Relaxed structures: amorphous Cu73La27

A learned potential made each cell by melting and quenching, and DFT then relaxed it at 0 K.

A cell of the glass, with its volume free (Cu73La27), relaxed in r2SCAN:
100
Lattice="12.3019 0 0 0 12.3019 0 0 0 12.3019" pbc="T T T"
La 0.408 2.579 0.088
Cu 4.818 4.76 0.171
Cu 9.547 1.607 0.29
La 2.139 5.828 0.645
Cu 11.199 5.679 0.982
La 3.033 10.205 1.048
Cu 7.409 0.741 1.18
Cu 3.527 2.748 1.224
Cu 6.857 4.666 1.409
Cu 4.774 0.516 1.529
La 11.146 11.726 1.457
Cu 4.502 7.486 1.565
La 6.856 10.221 1.674
Cu 1.759 0.638 1.798
Cu 8.987 5.53 1.86
Cu 5.849 2.634 2.151
La 9.734 8.196 2.492
Cu 1.682 3.391 2.584
Cu 6.858 6.991 2.613
Cu 0.517 9.352 2.719
Cu 11.638 4.253 2.824
La 8.969 2.592 2.931
Cu 0.145 6.719 2.947
Cu 2.419 7.685 3.248
La 4.394 4.928 3.304
Cu 6.485 0.695 3.442
Cu 12.28 1.859 3.353
Cu 4.741 11.204 3.395
Cu 8.722 11.681 3.424
Cu 7.441 5.011 3.882
Cu 2.522 10.283 3.999
Cu 10.945 10.48 3.995
Cu 0.672 11.885 4.016
La 3.362 1.331 4.184
La 5.02 8.497 4.475
Cu 6.263 2.93 4.603
Cu 10.641 0.497 4.739
Cu 7.688 7.354 4.894
La 10.105 5.738 5.029
Cu 6.518 11.325 5.109
Cu 10.957 2.906 5.152
La 1.223 4.488 5.169
Cu 8.185 0.809 5.364
La 0.57 8.722 5.5
Cu 3.072 6.684 5.689
Cu 4.135 11.016 5.742
Cu 8.396 3.303 5.834
Cu 0.45 1.363 5.95
La 8.971 9.932 5.942
Cu 1.909 11.6 6.211
Cu 3.878 3.761 6.33
Cu 11.749 11.356 6.373
La 6.371 5.228 6.894
La 5.798 1.419 7.143
Cu 2.666 1.698 7.093
Cu 6.405 8.114 7.125
Cu 8.646 7.118 7.192
Cu 11.488 4.122 7.251
Cu 5.878 10.445 7.286
Cu 1.303 6.651 7.501
La 9.873 1.619 7.727
Cu 9.219 4.579 7.91
Cu 3.676 5.847 7.866
Cu 7.86 11.713 7.894
Cu 3.694 11.861 7.95
La 3.357 8.857 8.203
Cu 10.332 10.959 8.41
Cu 0.043 9.456 8.493
Cu 4.565 3.596 8.836
Cu 7.39 3.268 8.869
La 1.656 3.973 8.858
La 11.039 6.781 8.889
La 0.854 12.276 8.901
Cu 5.517 7.222 9.275
Cu 7.997 6.139 9.403
Cu 5.741 11.625 9.406
La 8.068 9.102 9.475
Cu 3.538 1.394 9.574
Cu 11.301 3.387 9.654
Cu 1.621 7.03 9.997
Cu 6.096 4.867 10.205
Cu 3.827 5.717 10.338
Cu 1.592 9.66 10.436
Cu 3.448 11.309 10.378
Cu 5.309 9.527 10.644
Cu 11.073 1.04 10.678
Cu 11.265 10.72 10.686
La 8.487 11.99 10.829
Cu 3.265 3.357 11.14
Cu 12.153 5.348 11.068
Cu 3.537 8.028 11.28
La 5.881 2.183 11.397
La 9.129 4.111 11.371
Cu 9.625 6.963 11.735
Cu 5.471 11.645 11.817
Cu 1.014 11.785 11.765
Cu 3.076 0.857 11.975
La 6.63 7.169 11.994
Cu 9.391 9.446 12.097
La 12.155 8.382 12.184

A cell of the glass, with its volume free (Cu73La27), relaxed in r2SCAN:
100
Lattice="12.27 0 0 0 12.27 0 0 0 12.27" pbc="T T T"
Cu 10.436 7.614 0.03
Cu 2.796 0.224 0.09
Cu 2.881 10.142 0.291
Cu 3.634 3.862 0.386
La 8.011 9.363 0.488
Cu 4.771 1.592 0.701
Cu 8.539 6.139 0.678
La 3.58 6.892 0.753
Cu 7.306 0.56 1.304
La 6.486 4.038 1.301
La 0.346 9.171 1.285
Cu 1.368 4.762 1.357
Cu 11.806 2.92 1.602
Cu 9.331 3.635 1.615
Cu 10.291 11.068 1.594
Cu 9.679 1.224 1.787
Cu 6.132 7.71 1.939
Cu 1.708 11.507 2.303
La 2.365 2.153 2.485
La 11.017 5.876 2.585
Cu 9.897 8.814 2.625
La 4.687 10.813 2.582
Cu 11.83 0.378 2.758
Cu 5.624 1.319 2.912
Cu 3.562 4.911 2.922
Cu 1.688 6.668 3.021
Cu 8.175 7.036 3.115
Cu 7.864 2.189 3.436
Cu 4.097 7.606 3.416
Cu 5.918 5.937 3.695
Cu 8.301 4.653 3.815
Cu 11.387 10.526 3.888
La 8.532 11.513 3.886
Cu 1.226 4.444 3.975
La 10.783 2.665 4.334
La 1.815 9.198 4.541
Cu 3.753 0.847 4.676
La 5.337 3.299 4.98
Cu 6.147 0.372 5.082
Cu 0.265 6.484 5.073
La 6.287 8.6 5.085
La 1.04 0.087 5.509
Cu 2.336 2.87 5.483
La 10.109 8.067 5.532
Cu 4.408 11.007 5.548
Cu 10.233 5.193 5.626
La 3.289 6.165 5.842
Cu 10.494 12.058 5.939
La 7.419 5.629 6.503
Cu 11.777 10.019 6.593
La 8.315 1.772 6.814
Cu 3.56 9.311 6.925
Cu 0.979 7.918 6.974
Cu 4.649 1.261 7.092
Cu 9.295 10.233 7.175
Cu 11.545 1.897 7.307
La 0.392 4.623 7.307
Cu 3.419 3.698 7.538
Cu 3.092 11.795 7.462
La 6.561 10.943 7.621
Cu 1.888 1.858 7.684
Cu 9.959 3.907 7.687
Cu 5.801 3.347 7.92
Cu 5.339 7.946 7.905
Cu 8.12 8.215 8.066
Cu 1.401 10.033 8.163
Cu 4.764 5.496 8.464
Cu 9.519 6.107 8.478
Cu 2.791 7.67 8.55
Cu 6.251 1.169 9.01
La 10.993 11.793 8.952
Cu 1.56 0.071 9.303
Cu 6.755 6.596 9.325
La 11.535 8.079 9.412
Cu 10.34 2.384 9.514
Cu 0.556 2.435 9.662
Cu 8.489 0.872 9.831
Cu 8.844 9.911 9.802
La 3.888 10.412 9.839
Cu 6.598 8.91 10.049
La 3.781 2.073 10.105
La 7.734 3.987 10.053
La 2.221 5.237 10.208
Cu 4.565 7.397 10.225
Cu 8.742 7.267 10.536
Cu 6.968 11.368 10.517
Cu 0.958 10.419 10.742
Cu 5.068 5.015 10.903
Cu 2.092 8.241 10.912
Cu 6.645 1.378 11.42
La 10.934 4.601 11.442
Cu 10.68 10.106 11.495
Cu 6.469 6.889 11.8
Cu 9.009 2.182 11.902
Cu 9.05 11.997 11.906
Cu 1.4 2.932 11.986
La 12.041 0.564 12.061
Cu 5.18 9.128 12.135
Cu 0.548 6.698 12.206
Cu 5.281 11.656 12.188

A cell of the glass, with its volume free (Cu73La27), relaxed in r2SCAN:
100
Lattice="12.3001 0 0 0 12.3001 0 0 0 12.3001" pbc="T T T"
Cu 9.585 11.251 0.059
Cu 3.995 2.724 0.445
Cu 0.014 4.035 0.504
Cu 8.221 0.947 0.619
Cu 9.842 4.138 0.567
Cu 5.683 0.693 0.698
Cu 8.561 6.279 0.714
La 11.398 6.844 0.737
Cu 1.008 9.683 0.654
Cu 1.874 5.953 0.821
Cu 12.068 11.871 0.834
Cu 4.278 5.193 0.874
La 3.736 8.561 1.147
La 6.84 3.597 1.155
La 2.731 12.226 1.277
Cu 10.76 9.64 1.406
La 7.159 10.276 1.506
Cu 11.851 1.912 1.73
Cu 9.321 2.57 2.437
Cu 9.099 7.968 2.414
La 2.032 3.268 2.566
Cu 1.316 8.062 2.579
Cu 4.843 1.942 2.805
Cu 11.208 4.193 2.814
Cu 8.943 5.131 2.838
Cu 3.176 6.17 2.831
Cu 7.183 1.09 2.9
Cu 0.223 10.235 2.857
La 6.322 6.884 2.987
La 10.052 12.081 3.05
Cu 5.163 11.803 3.078
Cu 0.768 5.843 3.207
Cu 4.766 4.353 3.308
Cu 0.701 0.271 3.562
Cu 10.799 6.597 3.686
Cu 10.576 9.071 4.033
Cu 3.179 0.696 4.149
Cu 7.146 3.616 4.058
Cu 11.526 2.121 4.166
Cu 7.218 11.287 4.315
Cu 5.552 9.464 4.436
La 2.643 10.173 4.354
Cu 8.127 8.994 4.51
Cu 9.529 3.362 4.734
Cu 0.254 7.764 4.892
Cu 12.029 10.774 5.242
Cu 1.362 1.657 5.417
Cu 5.847 5.224 5.356
La 3.268 6.974 5.483
Cu 4.94 11.828 5.527
Cu 9.488 10.888 5.599
La 8.721 6.115 5.688
La 12.244 4.505 5.795
La 4.246 2.706 5.942
La 7.779 1.26 5.972
Cu 6.164 7.625 6.139
Cu 1.181 9.264 6.63
Cu 7.26 3.82 6.796
Cu 4.233 9.607 6.765
La 11.343 0.906 7.129
La 7.095 10.171 7.122
Cu 9.687 3.499 7.223
Cu 0.538 6.847 7.328
La 10.645 8.772 7.28
Cu 1.732 2.72 7.625
Cu 2.351 5.072 7.574
La 2.323 11.857 7.677
Cu 5.332 0.256 7.805
La 5.23 5.374 8.286
Cu 10.7 5.705 8.273
Cu 7.891 7.331 8.363
Cu 5.521 8.31 8.508
Cu 9.491 11.417 8.541
Cu 6.385 2.333 8.575
Cu 8.729 1.489 8.819
Cu 11.614 3.465 8.785
La 2.55 8.151 8.876
Cu 4.528 10.679 9.217
Cu 0.897 1.743 9.604
Cu 8.816 9.257 9.709
La 8.481 4.311 9.785
Cu 12.157 6.993 9.757
La 3.959 1.398 10.21
Cu 9.765 7.084 10.234
La 7.267 11.643 10.41
La 1.754 4.561 10.462
La 11.634 9.971 10.578
Cu 4.674 8.867 10.732
Cu 11.075 4.943 10.78
Cu 6.834 2.121 11.008
Cu 5.185 4.239 11.041
Cu 2.58 10.282 11.018
Cu 1.129 12.168 10.963
La 6.792 7.171 11.091
Cu 3.878 6.493 11.176
La 10.682 1.652 11.27
Cu 1.573 7.772 11.508
Cu 4.82 10.993 11.816
Cu 1.369 2.059 12.103
Cu 9.138 8.706 12.137

A cell of the glass, with its volume free (Cu73La27), relaxed in r2SCAN:
100
Lattice="12.3273 0 0 0 12.3273 0 0 0 12.3273" pbc="T T T"
Cu 4.514 12.023 0.059
Cu 9.544 2.421 0.162
Cu 6.294 9.867 0.246
La 1.318 11.392 0.471
Cu 11.954 2.854 0.687
Cu 7.798 7.744 0.847
Cu 3.825 9.757 0.919
La 9.649 5.157 1.236
Cu 4.083 4.526 1.4
Cu 5.454 7.913 1.434
Cu 6.371 5.742 1.467
Cu 0.574 4.901 1.592
Cu 5.875 0.803 1.701
La 2.591 7.086 2.055
Cu 9.943 8.507 2.148
Cu 8.017 9.964 2.087
La 10.282 11.671 2.128
Cu 8.049 1.914 2.226
Cu 3.503 12.104 2.287
Cu 3.849 2.157 2.391
Cu 0.065 9.197 2.409
Cu 10.368 2.331 2.483
Cu 11.657 6.816 2.787
Cu 2.33 9.985 2.987
La 0.977 1.899 3.105
La 5.514 10.017 3.255
Cu 7.549 12.151 3.297
Cu 2.62 4.255 3.353
Cu 11.404 4.242 3.526
La 5.866 3.802 3.693
Cu 5.157 6.86 3.749
La 8.041 7.034 3.799
Cu 0.382 11.258 3.813
Cu 8.937 3.646 3.916
Cu 5.213 0.717 3.97
Cu 0.802 5.722 4.295
Cu 1.364 8.12 4.363
Cu 8.732 10.251 4.429
Cu 7.365 1.656 4.919
Cu 3.662 8.664 4.882
Cu 3.347 2.538 5
La 11.099 8.796 5.125
La 2.966 11.669 5.364
Cu 1.071 3.631 5.482
La 10.194 1.262 5.55
Cu 6.363 5.773 5.795
Cu 0.839 1.211 5.999
La 3.307 5.952 5.957
Cu 5.833 8.143 6
Cu 5.141 1.369 6.239
Cu 7.894 3.773 6.156
La 10.556 5.164 6.243
Cu 0.124 11.244 6.286
Cu 8.266 8.536 6.413
La 6.895 11.232 6.378
Cu 0.539 6.982 6.521
Cu 1.791 9.125 6.509
Cu 5.307 3.727 6.605
Cu 9.948 10.895 6.685
Cu 4.153 9.56 7.213
Cu 12.04 2.81 7.446
Cu 0.97 4.873 7.716
La 2.75 2.283 7.938
Cu 12.125 9.474 7.938
Cu 9.629 3.078 8.123
Cu 4.457 12.04 8.099
Cu 2.102 10.833 8.217
Cu 6.48 9.011 8.322
La 7.543 6.058 8.415
Cu 11.113 7.178 8.36
Cu 4.696 7.439 8.361
Cu 8.928 0.059 8.489
La 6.895 2.125 8.495
Cu 4.579 5.053 8.471
La 11.886 0.075 9.005
La 1.655 7.472 9.145
La 9.307 9.468 9.162
Cu 6.676 11.42 9.281
Cu 2.502 4.644 9.754
Cu 2.559 0.017 10.129
Cu 4.664 3.324 10.053
Cu 9.574 1.762 10.16
Cu 4.91 0.87 10.323
La 11.746 4.101 10.268
Cu 9.837 6.368 10.3
Cu 0.745 10.031 10.263
La 4.299 10.005 10.283
Cu 8.823 4.064 10.526
Cu 7.095 8.407 10.735
La 4.662 6.354 11.243
Cu 10.842 10.882 11.44
Cu 7.712 6.081 11.46
Cu 11.32 0.909 11.85
La 7.926 12.219 11.845
Cu 1.689 5.736 11.856
Cu 2.153 8.497 11.856
La 2.666 2.545 12.039
La 11.553 7.988 12.114
Cu 8.923 9.527 12.182
La 6.531 3.18 12.292

A cell of the glass, with its volume free (Cu73La27), relaxed in r2SCAN:
100
Lattice="12.3075 0 0 0 12.3075 0 0 0 12.3075" pbc="T T T"
Cu 4.412 11.986 0.058
La 8.355 4.63 0.27
Cu 10.212 9.596 0.28
Cu 10.376 7.099 0.628
Cu 2.797 3.497 0.696
Cu 6.735 1.972 0.751
Cu 2.08 11.595 0.896
Cu 9.093 1.685 1.212
Cu 5.894 6.323 1.344
Cu 11.271 2.737 1.401
Cu 5.363 3.888 1.4
La 0.323 5.281 1.483
Cu 2.361 7.596 1.574
Cu 1.187 1.73 1.821
La 7.833 8.521 1.838
Cu 3.516 5.545 1.915
Cu 5.781 11.096 1.902
Cu 9.95 11.103 2.137
La 4.249 1.402 2.481
Cu 0.378 11.513 2.611
La 11.645 8.78 2.828
Cu 10.854 0.909 2.914
Cu 7.419 5.281 2.947
Cu 9.714 6.398 2.915
Cu 4.754 7.616 2.944
Cu 7.017 2.88 3.018
La 3.152 10.177 3.055
Cu 2.185 3.681 3.181
La 7.91 0.033 3.784
La 9.972 3.573 3.938
Cu 5.977 9.767 4.015
Cu 0.291 4.671 4.447
La 4.821 4.671 4.376
Cu 10.926 11.284 4.443
Cu 8.827 9.711 4.537
La 2.124 6.986 4.58
La 1.073 1.047 4.72
Cu 11.312 6.695 4.802
Cu 0.89 10.195 4.933
La 7.556 7.103 5.11
Cu 4.636 12.08 5.097
Cu 6.138 1.959 5.173
Cu 7.601 4.014 5.228
Cu 4.773 7.9 5.363
Cu 2.091 3.76 5.729
Cu 10.949 9.049 5.72
Cu 10.471 1.08 5.802
Cu 3.325 9.871 5.821
Cu 3.828 2.038 5.936
Cu 11.915 3.167 6.261
Cu 9.427 11.197 6.472
Cu 7.992 0.943 6.648
Cu 0.502 5.578 6.724
Cu 11.94 11.32 6.719
Cu 9.49 3.139 6.894
Cu 8.942 8.904 7.018
La 6.216 10.334 7.047
Cu 5.706 6.391 7.243
Cu 5.507 0.877 7.275
La 9.961 6.114 7.332
Cu 3.916 8.202 7.539
La 0.998 8.663 7.495
Cu 0.249 1.154 7.584
Cu 2.39 2.448 7.93
La 6.862 3.461 7.937
La 2.848 11.945 7.861
La 3.231 5.211 7.989
Cu 10.789 9.84 8.234
Cu 7.285 7.85 8.307
La 9.963 0.849 8.861
Cu 8.492 10.486 8.924
La 12.077 3.733 9.039
Cu 7.056 0.291 9.06
Cu 0.265 6.537 9.277
Cu 0.25 11.324 9.267
Cu 5.175 7.577 9.489
Cu 3.477 9.538 9.457
Cu 7.074 5.803 9.569
Cu 9.152 4.191 9.676
Cu 1.188 1.201 9.882
Cu 2.679 7.318 9.932
Cu 5.107 11.263 9.982
Cu 6.715 9.399 10.189
La 9.476 7.763 10.263
La 4.983 1.838 10.439
Cu 2.468 3.257 10.352
Cu 10.504 10.582 10.439
Cu 2.517 11.411 10.782
Cu 8.04 2.146 10.861
Cu 1.529 5.445 11.07
Cu 11.171 5.488 11.184
La 4.535 5.306 11.33
Cu 10.424 2.903 11.442
Cu 6.776 7.336 11.524
La 0.69 8.768 11.47
Cu 0.6 3.034 11.858
La 7.787 11.65 11.92
Cu 2.484 1.325 11.98
La 11.767 0.197 12.234
La 4.478 9.065 12.217

A cell of the glass, with its volume free (Cu73La27), relaxed in r2SCAN:
100
Lattice="12.3246 0 0 0 12.3246 0 0 0 12.3246" pbc="T T T"
La 1.182 11.709 0.03
La 3.59 4.058 0.083
Cu 11.292 9.521 0.059
Cu 9.01 6.971 0.22
Cu 6.938 11.78 0.284
Cu 9.83 3.004 0.386
Cu 1.28 8.436 0.439
Cu 12.157 3.901 0.491
Cu 11.554 1.425 0.875
La 7.3 4.666 0.931
Cu 5.597 9.757 1.037
Cu 1.008 5.969 1.182
Cu 10.314 5.202 1.34
Cu 3.123 10.227 1.336
Cu 11.006 11.44 1.649
Cu 11.142 7.515 1.662
La 8.68 9.548 1.723
La 3.747 7.432 1.931
La 4.846 0.458 2.319
Cu 6.585 7.707 2.378
La 8.758 0.933 2.51
Cu 10.913 3.102 2.59
La 1.48 2.402 2.672
Cu 4.544 3.641 2.823
Cu 8.904 6.672 2.793
Cu 2.572 5.02 2.946
La 0.564 9.549 3.121
Cu 6.842 2.865 3.227
Cu 2.13 11.97 3.284
Cu 11.601 0.608 3.42
Cu 6.206 10.222 3.391
Cu 9.054 4.284 3.64
Cu 3.793 10.035 3.607
La 12.004 5.725 3.909
Cu 10.417 10.773 4.024
Cu 10.256 8.231 4.08
La 6.273 5.542 4.444
Cu 7.675 8.463 4.433
Cu 5.079 8.16 4.58
Cu 8.093 10.981 4.719
Cu 6.467 0.37 4.841
Cu 5.13 2.397 4.795
Cu 3.189 6.391 4.805
Cu 11.044 2.58 4.95
Cu 3.5 0.687 5.182
Cu 8.884 6.418 5.289
Cu 2.521 8.515 5.28
Cu 2.518 10.865 5.425
Cu 9.841 0.244 5.531
Cu 12.138 8.248 5.708
La 2.769 3.757 5.826
La 7.995 2.599 6.006
La 0.375 0.3 6.169
La 5.41 10.409 6.343
Cu 1.38 6.703 6.69
Cu 7.009 7.709 6.674
La 9.578 9.332 6.728
Cu 0.178 3.079 6.923
Cu 5.386 3.843 6.88
Cu 5.218 1.327 6.986
Cu 7.946 12.018 7.103
La 10.685 5.226 7.177
Cu 7.474 5.303 7.203
Cu 10.392 1.911 7.318
Cu 3.303 12.06 7.486
La 4.366 6.751 7.587
La 1.417 9.701 7.837
Cu 11.768 7.699 8.219
Cu 10.259 11.916 8.234
Cu 1.14 4.826 8.338
Cu 6.292 9.091 8.761
Cu 8.56 1.342 8.871
La 2.592 2.149 8.906
Cu 8.81 3.81 8.892
Cu 8.335 10.409 9.139
Cu 1.654 7.051 9.209
Cu 0.138 11.803 9.449
Cu 10.85 9.739 9.507
La 6.038 3.676 9.602
Cu 3.239 5.098 9.633
La 8.024 6.975 9.563
La 5.92 12.267 9.554
Cu 2.725 11.598 9.865
La 11.312 2.637 10.036
Cu 0.747 9.392 10.533
Cu 1.153 4.503 10.792
La 3.832 8.946 10.777
Cu 5.053 6.232 10.955
Cu 8.17 2.31 11.139
Cu 9.318 4.747 11.111
La 11.59 6.802 11.112
Cu 9.171 9.037 11.133
Cu 6.842 9.822 11.143
La 9.695 12.002 11.221
Cu 3.55 1.239 11.532
Cu 2.403 6.579 11.489
Cu 1.33 2.251 11.879
Cu 4.523 11.462 11.956
Cu 5.958 1.725 12.098
Cu 6.524 7.623 12.28
